Relaxed surfaces of NbSi (Pnma)

Miller indices refer to the conventional cell with roughly a = 6.7 Å, b = 3.7 Å, c = 5.0 Å. A slab's termination, or an adsorbate's site, needn't be the most stable one. Unless it was free, the lattice is the bulk crystal's, which may come from another functional.

A (210) slab (16 Nb and 16 Si atoms), relaxed in RPBE:
32
Lattice="5.064 0 0 0 10.0367 0 0 0 23.0344" pbc="T T F"
Si 4.273 4.425 7.259
Si 3.323 9.444 7.259
Nb 3.13 1.971 7.83
Nb 4.466 6.99 7.83
Si 0.63 2.576 7.853
Si 1.902 7.595 7.853
Nb 1.833 4.941 8.195
Nb 0.699 9.96 8.195
Si 4.452 1.611 9.919
Si 3.144 6.629 9.919
Nb 4.415 4.251 10.018
Nb 3.181 9.269 10.018
Nb 1.908 2.193 10.463
Nb 0.624 7.211 10.463
Si 1.787 4.82 10.728
Si 0.745 9.839 10.728
Si 3.277 3.77 12.306
Si 4.319 8.788 12.306
Nb 4.44 1.379 12.571
Nb 3.156 6.397 12.571
Nb 0.649 4.339 13.016
Nb 1.883 9.358 13.016
Si 1.92 1.961 13.115
Si 0.612 6.979 13.115
Nb 3.231 3.649 14.84
Nb 4.365 8.667 14.84
Si 3.162 0.996 15.181
Nb 0.598 1.601 15.204
Si 4.434 6.014 15.181
Nb 1.934 6.619 15.204
Si 0.791 4.165 15.775
Si 1.741 9.183 15.775

A (210) slab with H added as an adsorbate (1 H, 32 Nb and 32 Si atoms), relaxed in RPBE with the first 32 atoms held:
65
Lattice="-10.128 0 0 -5.064 -10.0367 0 0 0 23.0344" pbc="T T F"
Si -10.919 -5.612 6.009
Si -5.855 -5.612 6.009
Si -6.805 -0.593 6.009
Si -1.741 -0.593 6.009
Nb -12.062 -8.066 6.58
Nb -6.998 -8.066 6.58
Si -9.498 -7.461 6.603
Si -4.434 -7.461 6.603
Nb -10.726 -3.047 6.58
Nb -5.662 -3.047 6.58
Si -8.226 -2.442 6.603
Si -3.162 -2.442 6.603
Nb -8.295 -5.095 6.945
Nb -3.231 -5.095 6.945
Nb -9.429 -0.077 6.945
Nb -4.365 -0.077 6.945
Si -10.74 -8.426 8.669
Si -5.676 -8.426 8.669
Si -6.984 -3.407 8.669
Si -1.92 -3.407 8.669
Nb -10.777 -5.786 8.768
Nb -5.713 -5.786 8.768
Nb -6.947 -0.768 8.768
Nb -1.883 -0.768 8.768
Nb -13.285 -7.844 9.213
Nb -8.221 -7.844 9.213
Nb -9.504 -2.825 9.213
Nb -4.44 -2.825 9.213
Si -8.341 -5.216 9.478
Si -3.277 -5.216 9.478
Si -9.383 -0.198 9.478
Si -4.319 -0.198 9.478
Si -11.915 -6.267 11.064
Si -6.854 -6.269 11.057
Si -5.81 -1.249 11.053
Si -0.747 -1.25 11.055
Nb -10.754 -8.654 11.316
Nb -5.694 -8.661 11.319
Nb -6.976 -3.64 11.322
Nb -1.908 -3.644 11.327
Nb -9.477 -5.69 11.768
Nb -4.414 -5.695 11.761
Nb -8.248 -0.678 11.765
Nb -3.185 -0.685 11.767
Si -13.284 -8.071 11.853
Si -8.217 -8.081 11.87
Si -9.517 -3.053 11.866
Si -4.456 -3.06 11.864
Nb -11.954 -6.404 13.602
Nb -6.877 -6.4 13.59
Nb -5.77 -1.371 13.587
Nb -0.706 -1.358 13.59
Si -12.057 -9.073 13.864
Si -6.982 -9.045 13.933
Nb -4.478 -8.437 13.945
Si -10.763 -4.008 13.925
Si -5.694 -4.027 13.932
Nb -9.555 -8.389 13.97
Nb -8.187 -3.389 13.958
Nb -3.135 -3.407 13.958
Si -4.26 -5.87 14.525
Si -9.25 -5.795 14.483
Si -8.404 -0.846 14.54
Si -3.344 -0.839 14.538
H -10.54 -6.969 15.034

A (210) slab with H added as an adsorbate (1 H, 32 Nb and 32 Si atoms), relaxed in RPBE with the first 32 atoms held:
65
Lattice="-10.128 0 0 -5.064 -10.0367 0 0 0 23.0344" pbc="T T F"
Si -10.919 -5.612 6.009
Si -5.855 -5.612 6.009
Si -6.805 -0.593 6.009
Si -1.741 -0.593 6.009
Nb -12.062 -8.066 6.58
Nb -6.998 -8.066 6.58
Si -9.498 -7.461 6.603
Si -4.434 -7.461 6.603
Nb -10.726 -3.047 6.58
Nb -5.662 -3.047 6.58
Si -8.226 -2.442 6.603
Si -3.162 -2.442 6.603
Nb -8.295 -5.095 6.945
Nb -3.231 -5.095 6.945
Nb -9.429 -0.077 6.945
Nb -4.365 -0.077 6.945
Si -10.74 -8.426 8.669
Si -5.676 -8.426 8.669
Si -6.984 -3.407 8.669
Si -1.92 -3.407 8.669
Nb -10.777 -5.786 8.768
Nb -5.713 -5.786 8.768
Nb -6.947 -0.768 8.768
Nb -1.883 -0.768 8.768
Nb -13.285 -7.844 9.213
Nb -8.221 -7.844 9.213
Nb -9.504 -2.825 9.213
Nb -4.44 -2.825 9.213
Si -8.341 -5.216 9.478
Si -3.277 -5.216 9.478
Si -9.383 -0.198 9.478
Si -4.319 -0.198 9.478
Si -5.813 -1.256 11.047
Si -11.917 -6.27 11.056
Si -6.854 -6.266 11.055
Si -0.757 -1.248 11.059
Nb -10.76 -8.668 11.303
Nb -5.694 -8.653 11.309
Nb -6.976 -3.641 11.321
Nb -1.907 -3.649 11.329
Nb -9.482 -5.687 11.77
Nb -4.414 -5.71 11.762
Nb -8.25 -0.678 11.761
Nb -3.193 -0.683 11.805
Si -13.273 -8.081 11.861
Si -8.24 -8.067 11.864
Si -9.52 -3.052 11.865
Si -4.451 -3.067 11.863
Nb -11.95 -6.403 13.591
Nb -6.898 -6.372 13.588
Nb -5.776 -1.405 13.562
Nb -0.713 -1.373 13.597
Si -6.921 -9.024 13.812
Si -12.002 -9.052 13.919
Si -10.759 -4.029 13.934
Si -5.695 -4.026 13.946
Nb -9.492 -8.439 14.021
Nb -4.439 -8.428 13.967
Nb -8.194 -3.421 13.95
Nb -3.134 -3.405 13.965
Si -9.333 -5.875 14.546
Si -4.264 -5.865 14.525
Si -3.329 -0.854 14.549
Si -8.39 -0.848 14.516
H -8.866 -9.595 15.534

A (210) slab with H added as an adsorbate (1 H, 32 Nb and 32 Si atoms), relaxed in RPBE with the first 32 atoms held:
65
Lattice="-10.128 0 0 -5.064 -10.0367 0 0 0 23.0344" pbc="T T F"
Si -10.919 -5.612 6.009
Si -5.855 -5.612 6.009
Si -6.805 -0.593 6.009
Si -1.741 -0.593 6.009
Nb -12.062 -8.066 6.58
Nb -6.998 -8.066 6.58
Si -9.498 -7.461 6.603
Si -4.434 -7.461 6.603
Nb -10.726 -3.047 6.58
Nb -5.662 -3.047 6.58
Si -8.226 -2.442 6.603
Si -3.162 -2.442 6.603
Nb -8.295 -5.095 6.945
Nb -3.231 -5.095 6.945
Nb -9.429 -0.077 6.945
Nb -4.365 -0.077 6.945
Si -10.74 -8.426 8.669
Si -5.676 -8.426 8.669
Si -6.984 -3.407 8.669
Si -1.92 -3.407 8.669
Nb -10.777 -5.786 8.768
Nb -5.713 -5.786 8.768
Nb -6.947 -0.768 8.768
Nb -1.883 -0.768 8.768
Nb -13.285 -7.844 9.213
Nb -8.221 -7.844 9.213
Nb -9.504 -2.825 9.213
Nb -4.44 -2.825 9.213
Si -8.341 -5.216 9.478
Si -3.277 -5.216 9.478
Si -9.383 -0.198 9.478
Si -4.319 -0.198 9.478
Si -6.858 -6.273 11.048
Si -11.917 -6.263 11.052
Si -5.811 -1.245 11.055
Si -0.743 -1.249 11.058
Nb -5.687 -8.658 11.321
Nb -10.75 -8.648 11.305
Nb -6.973 -3.643 11.321
Nb -1.904 -3.639 11.32
Nb -9.483 -5.707 11.792
Nb -4.419 -5.694 11.764
Nb -8.239 -0.659 11.76
Nb -3.18 -0.684 11.77
Si -13.27 -8.069 11.861
Si -8.206 -8.087 11.877
Si -9.507 -3.052 11.871
Si -4.455 -3.055 11.865
Nb -11.983 -6.371 13.579
Nb -6.874 -6.37 13.567
Nb -0.697 -1.369 13.592
Nb -5.757 -1.343 13.59
Si -12.033 -9.029 13.927
Si -6.959 -9.034 13.945
Nb -4.463 -8.421 13.949
Si -10.757 -4.028 13.946
Si -5.699 -3.998 13.94
Nb -9.524 -8.408 13.995
Nb -8.205 -3.431 13.98
Nb -3.124 -3.403 13.951
Si -9.305 -5.856 14.53
Si -4.279 -5.85 14.517
Si -8.383 -0.853 14.522
Si -3.325 -0.841 14.544
H -9.47 -7.218 15.545

A (210) slab with N added as an adsorbate (1 N, 32 Nb and 32 Si atoms), relaxed in RPBE with the first 32 atoms held:
65
Lattice="-10.128 0 0 -5.064 -10.0367 0 0 0 23.0344" pbc="T T F"
Si -10.919 -5.612 6.009
Si -5.855 -5.612 6.009
Si -6.805 -0.593 6.009
Si -1.741 -0.593 6.009
Nb -12.062 -8.066 6.58
Nb -6.998 -8.066 6.58
Si -9.498 -7.461 6.603
Si -4.434 -7.461 6.603
Nb -10.726 -3.047 6.58
Nb -5.662 -3.047 6.58
Si -8.226 -2.442 6.603
Si -3.162 -2.442 6.603
Nb -8.295 -5.095 6.945
Nb -3.231 -5.095 6.945
Nb -9.429 -0.077 6.945
Nb -4.365 -0.077 6.945
Si -10.74 -8.426 8.669
Si -5.676 -8.426 8.669
Si -6.984 -3.407 8.669
Si -1.92 -3.407 8.669
Nb -10.777 -5.786 8.768
Nb -5.713 -5.786 8.768
Nb -6.947 -0.768 8.768
Nb -1.883 -0.768 8.768
Nb -13.285 -7.844 9.213
Nb -8.221 -7.844 9.213
Nb -9.504 -2.825 9.213
Nb -4.44 -2.825 9.213
Si -8.341 -5.216 9.478
Si -3.277 -5.216 9.478
Si -9.383 -0.198 9.478
Si -4.319 -0.198 9.478
Si -11.924 -6.285 11.048
Si -5.808 -1.251 11.047
Si -6.84 -6.258 11.075
Si -0.744 -1.254 11.05
Nb -10.759 -8.669 11.319
Nb -5.691 -8.654 11.313
Nb -1.897 -3.653 11.321
Nb -6.968 -3.643 11.312
Si -8.226 -8.055 11.848
Nb -9.493 -5.69 11.762
Nb -4.396 -5.711 11.791
Nb -8.241 -0.687 11.763
Nb -3.18 -0.664 11.76
Si -13.288 -8.091 11.892
Si -9.502 -3.057 11.863
Si -4.424 -3.047 11.855
Nb -11.92 -6.403 13.575
Nb -10.806 -1.382 13.583
Nb -5.759 -1.345 13.576
Nb -6.84 -6.439 13.682
Si -7.016 -9.126 13.784
Si -5.683 -3.989 13.828
Si -10.745 -4.038 13.913
Si -12.047 -9.035 13.963
Nb -9.54 -8.434 13.952
Nb -8.187 -3.434 13.971
Nb -3.115 -3.39 13.982
Nb -4.518 -8.407 14.065
Si -9.299 -5.872 14.542
Si -8.39 -0.864 14.533
Si -3.338 -0.865 14.548
Si -4.097 -5.723 14.621
N -5.328 -6.871 15.129
